Relaxed point defects in MgP4 (P21/c)

Each is one defect in a periodic cell, named by the atoms that it adds and removes. Nearby atoms may have rearranged, and its site needn't be the most stable one. Unless it was free, the lattice is the bulk crystal's, which may come from another functional.

One P vacancy (Mg10P39, charge +1), loosely relaxed in r2SCAN:
49
Lattice="6.3169 0 -7.481 -4.0318 5.1043 -7.4657 5.1743 10.2087 -0.0077" pbc="T T T"
P 4.39 7.469 -13.628
P 5.822 9.051 -13.073
P 5.905 14.317 -13.123
P 4.879 10.698 -12.012
Mg 6.846 12.708 -11.279
Mg 1.501 7.739 -11.042
P 3.713 4.722 -10.683
P 3.624 9.668 -10.467
P 3.658 14.756 -10.483
P 5.28 3.718 -9.462
P 2.746 6.211 -9.429
P 5.289 8.751 -9.399
P 5.293 13.773 -9.425
P 2.692 11.267 -9.307
P 7.918 11.297 -9.341
P -0.014 8.669 -9.16
P 4.382 2.086 -8.303
P 4.33 7.175 -8.273
P 4.329 12.226 -8.24
P -0.796 6.915 -8.091
Mg 1.243 5.038 -7.545
Mg 6.097 5.336 -7.529
Mg 6.311 10.241 -7.492
Mg 1.137 10.19 -7.419
P 8.29 8.248 -6.752
P 3.131 3.126 -6.744
P 3.085 8.21 -6.713
P 3.075 13.361 -6.739
P -0.383 4.053 -5.701
P 4.734 9.16 -5.655
P 2.181 1.533 -5.592
P 4.776 4.025 -5.623
P 2.207 6.566 -5.581
P 7.33 6.648 -5.616
P 2.176 11.729 -5.588
P -1.107 5.786 -4.634
P 3.798 0.581 -4.488
P 3.818 10.778 -4.507
P 3.817 5.609 -4.439
Mg 5.752 7.657 -3.763
Mg 0.582 2.579 -3.721
Mg 0.702 7.729 -3.701
P 2.531 9.689 -3.003
P 2.471 4.53 -2.917
P 4.144 8.672 -1.941
P 1.593 1.021 -1.79
P 1.579 6.169 -1.796
P 3.234 7.104 -0.734
Mg 5.098 10.178 -0.126

One P vacancy (Mg10P39, charge -1), loosely relaxed in r2SCAN:
49
Lattice="6.3169 0 -7.481 -4.0318 5.1043 -7.4657 5.1743 10.2087 -0.0077" pbc="T T T"
P 4.086 8.133 -14.281
P 5.75 9.071 -13.185
P 5.945 14.295 -13.088
P 4.646 5.626 -12.017
P 4.973 10.712 -11.999
Mg 6.588 7.416 -11.327
Mg 6.962 12.779 -11.167
Mg 1.677 7.693 -11.128
P 3.672 9.65 -10.483
P 3.686 14.769 -10.459
P 3.652 4.486 -10.414
P 0.117 8.744 -9.378
P 5.297 8.69 -9.388
P 5.302 13.798 -9.359
P 5.304 3.596 -9.336
P 2.715 6.14 -9.313
P 2.732 11.25 -9.318
P 7.978 11.253 -9.278
P 4.433 1.982 -8.162
P 4.354 7.099 -8.232
P -0.85 7.175 -8.202
P 4.359 12.192 -8.23
Mg 6.463 5.052 -7.495
Mg 1.048 5.175 -7.459
Mg 6.361 10.184 -7.483
Mg -3.904 5.162 -7.41
Mg 1.11 10.192 -7.444
P 3.135 3.106 -6.721
P 3.081 8.213 -6.733
P 8.339 8.235 -6.732
P 3.095 13.311 -6.745
P 4.735 9.155 -5.659
P 2.198 1.51 -5.56
P 4.774 4.049 -5.634
P -0.522 4.113 -5.586
P 2.168 6.609 -5.581
P 7.387 6.64 -5.591
P 2.174 11.705 -5.58
P 3.836 0.567 -4.474
P 3.812 5.662 -4.5
P 3.834 10.782 -4.504
Mg 5.764 7.667 -3.751
Mg 0.55 2.586 -3.743
P 2.522 4.591 -2.997
P 2.569 9.673 -2.99
P 1.614 6.223 -1.875
P 4.216 8.758 -1.887
P 1.607 1.067 -1.847
P 3.266 7.136 -0.778

One P vacancy (Mg10P39, atomic moments summing to 0.5 μB), relaxed in r2SCAN:
49
Lattice="6.3169 0 -7.481 -4.0318 5.1043 -7.4657 5.1743 10.2087 -0.0077" pbc="T T T"
P 4.195 8.127 -14.164
P 5.814 9.135 -13.16
P 5.918 14.29 -13.097
P 4.822 5.682 -12.011
P 4.954 10.75 -11.975
Mg 6.763 7.536 -11.269
Mg 6.942 12.778 -11.194
Mg 1.626 7.688 -11.102
P 3.683 4.54 -10.485
P 3.668 9.657 -10.476
P 3.679 14.771 -10.452
P 5.302 3.602 -9.36
P 5.304 8.71 -9.388
P 5.304 13.802 -9.369
P 2.733 6.148 -9.34
P 0.092 8.726 -9.325
P 2.734 11.266 -9.321
P 7.942 11.257 -9.298
P 4.409 1.987 -8.203
P -0.831 7.119 -8.166
P 4.362 7.109 -8.247
P 4.356 12.214 -8.224
Mg 1.131 5.112 -7.465
Mg 6.33 5.113 -7.477
Mg 1.162 10.203 -7.465
Mg 6.336 10.206 -7.481
P 3.125 3.096 -6.728
P 3.096 8.203 -6.735
P 8.311 8.233 -6.741
P 3.085 13.332 -6.736
P 4.735 9.156 -5.657
P 2.181 1.511 -5.563
P 4.762 4.025 -5.623
P -0.484 4.103 -5.61
P 2.188 6.595 -5.582
P 7.369 6.638 -5.59
P 2.168 11.714 -5.587
P 3.818 0.568 -4.479
P 3.817 5.642 -4.482
P 3.81 10.767 -4.504
Mg 5.762 7.662 -3.761
Mg 0.554 2.576 -3.735
P 2.511 4.565 -2.978
P 2.516 9.662 -3.011
P 4.155 8.692 -1.942
P 1.596 1.061 -1.816
P 1.593 6.173 -1.829
P 3.244 7.11 -0.758
Mg 5.182 10.149 -0.07
